Relaxed structures from a DFT study of Zr(NMe2)4 adsorbed on bare amorphous InGaZnO4

They can include metastable forms and reference structures, such as a clean host or a free molecule. Learned potentials proposed many of the starting structures, and made any amorphous part.

A slab (C8Ga12H30In12N4O51Zn12Zr), relaxed in r2SCAN+rVV10 with the first 49 atoms held:
130
Lattice="10.829 0 0 0.3179 10.7511 0 0 0 35" pbc="T T F"
H 6.159 1.301 5.038
H 9.985 6.903 5
O 6.706 1.677 5.732
H 1.831 8.44 5.737
O 10.09 6.826 5.95
O 8.868 9.608 6.05
H 6.772 5.285 6.134
O 2.513 8.651 6.381
H 3.297 10.146 6.561
Zn 3.717 7.121 6.902
Zn 6.086 3.032 7.03
O 6.423 4.947 6.963
O 2.601 5.678 7.016
In 7.698 0.346 7.124
Zn 0.766 6.134 7.088
Ga 9.493 8.29 7.071
O 3.888 10.652 7.162
O 5.386 7.717 7.442
O 4.489 2.702 8.114
O 0.259 7.92 8.051
O 1.716 3.176 8.243
Zn 1.709 9.127 8.236
Ga 4.83 9.322 8.173
O 7.258 2.042 8.269
In 2.622 1.39 8.402
H 9.552 5.044 8.396
O 10.501 5.272 8.447
O 6.345 10.305 8.376
O 8.415 7.617 8.45
In 3.377 4.463 8.578
In 6.727 6.307 8.645
O 9.246 10.389 8.787
O 0.994 0.127 8.881
O 3.435 8.629 9.243
In 5.629 1.426 9.6
O 8.09 4.944 9.619
O 4.987 5.459 9.582
Ga 10.218 0.599 9.681
O 9.913 2.411 9.734
Zn 8.079 2.971 9.749
In 10.23 7.105 9.838
In 7.68 9.351 9.783
In 0.573 3.853 9.89
O 3.678 0.929 10.12
O 2.184 5.177 10.183
Zn 4.381 7.154 10.381
O 6.287 7.765 10.385
O 6.467 2.804 10.964
Zn 2.419 8.977 10.968
O 6.568 0.071 11.016
O 8.856 8.273 11.113
O 0.619 8.371 11.055
O 10.416 5.474 11.203
Zn 5.755 4.584 11.263
O 1.479 2.44 11.398
O 9.971 0.261 11.532
Ga 8.704 4.904 11.509
Ga 2.939 1.297 11.796
O 3.272 7.35 11.935
Ga 7.171 7.539 12.08
Ga 10.182 9.224 12.123
In 2.449 5.42 12.192
O 7.178 5.701 12.152
O 2.924 10.267 12.271
O 8.97 3.308 12.443
O 4.308 4.594 12.541
In 6.476 1.264 12.643
In 10.616 2.002 12.634
O 4.366 1.707 12.912
O 5.862 8.427 13.222
Zn 3.97 8.571 13.315
O 8.467 8.038 13.457
Ga 4.716 3.34 13.813
O 1.398 4.702 13.812
O 6.547 2.979 13.858
O 10.763 9.621 13.87
Zn 1.898 10.441 13.937
O 1.367 1.537 13.975
O 7.244 0.005 14.241
Ga 8.263 3.425 14.339
O 8.982 5.206 14.329
Ga 7.105 9.01 14.453
O 9.505 1.963 14.611
O 2.651 8.831 14.696
Zn 9.113 0.032 14.838
Ga 10.785 5.16 14.8
Zn 0.966 8.128 14.814
Ga 8.726 6.959 14.945
In 2.018 3.003 15.29
O 3.938 3.538 15.403
O 10.574 6.9 15.413
O 7.528 7.941 15.894
O 0.165 3.907 16.113
H 6.853 1.686 16.166
H 2.272 0.038 16.334
N 8.062 3.422 16.374
H 5.948 3.154 16.485
H 7.056 5.296 16.53
H 0.899 9.833 16.524
C 6.874 2.621 16.73
N 9.537 0.02 16.841
Zr 10.016 2.26 16.826
C 7.873 4.734 17
H 8.789 5.329 16.96
H 10.407 8.731 17.006
N 1.585 1.893 17.135
C 10.837 9.731 17.146
C 2.417 0.687 17.2
H 3.482 0.955 17.222
H 8.203 9.501 17.293
H 7.582 0.468 17.582
C 8.651 10.437 17.644
H 6.866 2.41 17.809
H 2.212 0.094 18.101
H 7.615 4.62 18.058
C 2.038 2.764 18.239
H 3.12 2.941 18.175
H 1.532 3.728 18.206
H 0.348 9.786 18.189
H 9.994 4.803 18.701
H 8.916 10.309 18.699
N 9.868 2.708 18.832
H 1.83 2.301 19.211
H 10.128 0.697 19.404
C 9.893 4.018 19.45
C 9.915 1.672 19.845
H 8.987 4.22 20.039
H 10.749 4.099 20.136
H 8.974 1.589 20.408
H 10.713 1.879 20.573

A slab (C8Ga12H30In12N4O51Zn12Zr), relaxed in r2SCAN+rVV10 with the first 49 atoms held:
130
Lattice="10.829 0 0 0.3179 10.7511 0 0 0 35" pbc="T T F"
H 6.159 1.301 5.038
H 9.985 6.903 5
O 6.706 1.677 5.732
H 1.831 8.44 5.737
O 10.09 6.826 5.95
O 8.868 9.608 6.05
H 6.772 5.285 6.134
O 2.513 8.651 6.381
H 3.297 10.146 6.561
Zn 3.717 7.121 6.902
Zn 6.086 3.032 7.03
O 6.423 4.947 6.963
O 2.601 5.678 7.016
In 7.698 0.346 7.124
Zn 0.766 6.134 7.088
Ga 9.493 8.29 7.071
O 3.888 10.652 7.162
O 5.386 7.717 7.442
O 4.489 2.702 8.114
O 0.259 7.92 8.051
O 1.716 3.176 8.243
Zn 1.709 9.127 8.236
Ga 4.83 9.322 8.173
O 7.258 2.042 8.269
In 2.622 1.39 8.402
H 9.552 5.044 8.396
O 10.501 5.272 8.447
O 6.345 10.305 8.376
O 8.415 7.617 8.45
In 3.377 4.463 8.578
In 6.727 6.307 8.645
O 9.246 10.389 8.787
O 0.994 0.127 8.881
O 3.435 8.629 9.243
In 5.629 1.426 9.6
O 8.09 4.944 9.619
O 4.987 5.459 9.582
Ga 10.218 0.599 9.681
O 9.913 2.411 9.734
Zn 8.079 2.971 9.749
In 10.23 7.105 9.838
In 7.68 9.351 9.783
In 0.573 3.853 9.89
O 3.678 0.929 10.12
O 2.184 5.177 10.183
Zn 4.381 7.154 10.381
O 6.287 7.765 10.385
O 6.467 2.804 10.964
Zn 2.419 8.977 10.968
O 6.579 0.092 10.942
O 0.564 8.479 10.939
O 10.424 5.544 11.199
Zn 5.721 4.578 11.291
O 1.531 2.476 11.409
Ga 8.694 5.001 11.428
O 8.76 8.316 11.372
O 10.008 0.33 11.523
Ga 2.951 1.272 11.811
O 3.207 7.297 11.908
Ga 10.208 9.323 12.091
In 2.412 5.344 12.221
O 7.17 5.699 12.176
Ga 7.099 7.551 12.181
O 9.021 3.404 12.287
O 2.873 10.258 12.281
In 6.502 1.252 12.585
In 10.7 2.042 12.643
O 4.312 4.572 12.631
O 4.414 1.68 12.878
O 5.752 8.561 13.088
Zn 3.881 8.552 13.273
O 1.271 4.578 13.771
Ga 4.755 3.265 13.856
O 10.727 9.561 13.853
O 7.734 10.658 13.872
O 1.473 1.49 13.982
O 6.59 2.893 13.966
Ga 8.341 3.339 14.044
O 8.008 7.758 13.965
Zn 1.868 10.397 14
O 9.495 1.95 14.392
Ga 6.865 9.164 14.448
Zn 0.901 8.021 14.706
O 2.581 8.751 14.669
Zn 9.098 0.098 14.806
O 8.94 4.867 14.867
Ga 10.837 4.942 15.124
In 2.043 3.02 15.236
Ga 8.697 6.688 15.251
O 10.587 6.761 15.32
O 3.993 3.274 15.465
H 4.34 0.047 15.742
H 5.928 0.798 15.916
H 4.345 8.472 16.033
N 6.25 9.44 16.217
C 5.283 0.012 16.309
O 0.596 3.816 16.378
H 5.696 7.417 16.541
H 0.341 0.462 16.605
C 5.264 8.414 16.628
H 0.493 9.44 16.729
O 8.109 7.243 16.842
N 9.484 10.504 16.775
H 9.219 1.86 17.149
C 10.922 10.396 17.08
H 7.607 1.132 17.218
H 5.044 0.237 17.353
C 8.661 0.966 17.455
H 4.991 8.576 17.675
H 10.653 7.134 17.777
Zr 8.189 8.942 17.799
H 11.103 10.435 18.159
H 8.771 0.876 18.549
C 10.775 7.53 18.787
H 0.933 8.019 18.844
N 9.699 8.439 19.129
N 6.84 9.364 19.293
H 6.433 0.705 19.433
H 6.728 7.266 19.442
H 10.806 6.673 19.476
H 5.266 10.629 19.92
C 6.365 10.564 19.933
H 5.27 8.109 19.983
C 6.369 8.165 19.958
C 9.848 8.905 20.491
H 10.78 9.475 20.628
H 9.013 9.549 20.772
H 6.729 8.109 20.996
H 6.675 10.614 20.989
H 9.888 8.064 21.201
